Relaxed structures: Ni(111) on SrHfO3(001) (orthorhombic perovskite structure)

The metal film is strained to fit the substrate, and the learned potential PET-MAD placed it. DFT then relaxed the substrate's upper half and the film's two nearest planes, with the rest of the film rigid.

The substrate's slab alone (16 Hf, 48 O and 16 Sr atoms), relaxed in r2SCAN+rVV10:
80
Lattice="0 8.1393 0 -11.5621 0 0 0 0 29.4816" pbc="T T F"
O -7.68 4.115 5.5
O -1.899 4.115 5.5
O -7.68 8.093 5.5
O -1.899 8.093 5.5
O -11.361 2.034 6.038
O -5.58 2.034 6.038
Sr -8.813 2.035 6.189
Sr -3.032 2.035 6.189
Sr -8.831 6.104 6.349
Sr -3.05 6.104 6.349
Hf -6.023 0.048 6.476
Hf -0.241 0.048 6.476
Hf -6.023 4.021 6.476
Hf -0.242 4.021 6.476
O -11.417 6.104 6.472
O -5.636 6.104 6.472
O -9.907 0.17 7.608
O -4.126 0.17 7.608
O -9.907 3.899 7.608
O -4.126 3.899 7.608
O -6.919 0.25 8.194
O -1.138 0.25 8.194
O -6.919 3.819 8.194
O -1.138 3.819 8.194
O -8.516 6.104 8.876
O -2.735 6.104 8.876
Sr -11.401 2.034 9.342
Sr -5.62 2.034 9.342
Hf -8.727 4.086 9.261
Hf -2.946 4.086 9.261
Sr -5.932 6.104 9.323
Sr -0.151 6.104 9.323
Hf -8.727 8.123 9.261
Hf -2.946 8.123 9.261
O -8.773 2.035 9.633
O -2.991 2.035 9.633
O -10.305 4.371 10.546
O -4.524 4.371 10.546
O -10.305 7.838 10.546
O -4.524 7.838 10.546
O -7.424 4.354 10.942
O -1.643 4.354 10.942
O -7.424 7.855 10.942
O -1.643 7.855 10.942
O -5.87 2.035 11.835
O -0.089 2.035 11.835
Sr -8.508 2.035 12.122
Sr -2.727 2.035 12.122
Sr -8.823 6.104 12.148
Sr -3.042 6.104 12.148
Hf -5.833 4.083 12.213
Hf -0.052 4.083 12.213
Hf -5.833 8.126 12.213
Hf -0.052 8.126 12.213
O -11.408 6.104 12.589
O -5.627 6.104 12.589
O -9.801 0.246 13.274
O -4.02 0.246 13.274
O -9.801 3.824 13.274
O -4.02 3.824 13.274
O -7.003 0.173 13.871
O -1.222 0.173 13.871
O -7.003 3.896 13.871
O -1.222 3.896 13.871
Hf -8.906 0.048 14.992
Hf -3.125 0.048 14.992
Hf -8.906 4.021 14.993
Hf -3.125 4.021 14.993
O -8.52 6.104 14.992
O -2.739 6.104 14.992
Sr -5.933 6.104 15.121
Sr -0.152 6.104 15.121
Sr -5.918 2.035 15.298
Sr -0.137 2.035 15.298
O -8.467 2.035 15.433
O -2.686 2.035 15.433
O -10.561 4.117 15.972
O -4.78 4.117 15.972
O -10.561 8.092 15.972
O -4.78 8.092 15.972

The strained film alone (80 Ni atoms), relaxed in r2SCAN+rVV10:
80
Lattice="0 8.1393 0 -11.5621 0 0 0 0 29.4816" pbc="T T F"
Ni -9.795 0.011 18.147
Ni -7.482 0.011 18.147
Ni -5.17 0.011 18.147
Ni -2.858 0.011 18.147
Ni -0.545 0.011 18.147
Ni -10.951 2.046 18.147
Ni -8.639 2.046 18.147
Ni -6.326 2.046 18.147
Ni -4.014 2.046 18.147
Ni -1.701 2.046 18.147
Ni -9.795 4.081 18.147
Ni -7.482 4.081 18.147
Ni -5.17 4.081 18.147
Ni -2.858 4.081 18.147
Ni -0.545 4.081 18.147
Ni -10.951 6.115 18.147
Ni -8.639 6.115 18.147
Ni -6.326 6.115 18.147
Ni -4.014 6.115 18.147
Ni -1.701 6.115 18.147
Ni -10.952 0.7 20.192
Ni -8.639 0.7 20.192
Ni -6.327 0.7 20.192
Ni -4.015 0.7 20.192
Ni -1.702 0.7 20.192
Ni -9.796 2.735 20.192
Ni -7.483 2.735 20.192
Ni -5.171 2.735 20.192
Ni -2.859 2.735 20.192
Ni -0.546 2.735 20.192
Ni -10.952 4.769 20.192
Ni -8.639 4.769 20.192
Ni -6.327 4.769 20.192
Ni -4.015 4.769 20.192
Ni -1.702 4.769 20.192
Ni -9.796 6.804 20.192
Ni -7.483 6.804 20.192
Ni -5.171 6.804 20.192
Ni -2.859 6.804 20.192
Ni -0.546 6.804 20.192
Ni -9.795 1.389 22.235
Ni -7.483 1.389 22.235
Ni -5.17 1.389 22.235
Ni -2.858 1.389 22.235
Ni -0.546 1.389 22.235
Ni -10.951 3.424 22.235
Ni -8.639 3.424 22.235
Ni -6.327 3.424 22.235
Ni -4.014 3.424 22.235
Ni -1.702 3.424 22.235
Ni -9.795 5.458 22.235
Ni -7.483 5.458 22.235
Ni -5.17 5.458 22.235
Ni -2.858 5.458 22.235
Ni -0.546 5.458 22.235
Ni -10.951 7.493 22.235
Ni -8.639 7.493 22.235
Ni -6.327 7.493 22.235
Ni -4.014 7.493 22.235
Ni -1.702 7.493 22.235
Ni -9.795 0.032 24.236
Ni -7.483 0.032 24.236
Ni -5.17 0.032 24.236
Ni -2.858 0.032 24.236
Ni -0.546 0.032 24.236
Ni -10.951 2.067 24.236
Ni -8.639 2.067 24.236
Ni -6.327 2.067 24.236
Ni -4.014 2.067 24.236
Ni -1.702 2.067 24.236
Ni -9.795 4.102 24.236
Ni -7.483 4.102 24.236
Ni -5.17 4.102 24.236
Ni -2.858 4.102 24.236
Ni -0.546 4.102 24.236
Ni -10.951 6.137 24.236
Ni -8.639 6.137 24.236
Ni -6.327 6.137 24.236
Ni -4.014 6.137 24.236
Ni -1.702 6.137 24.236
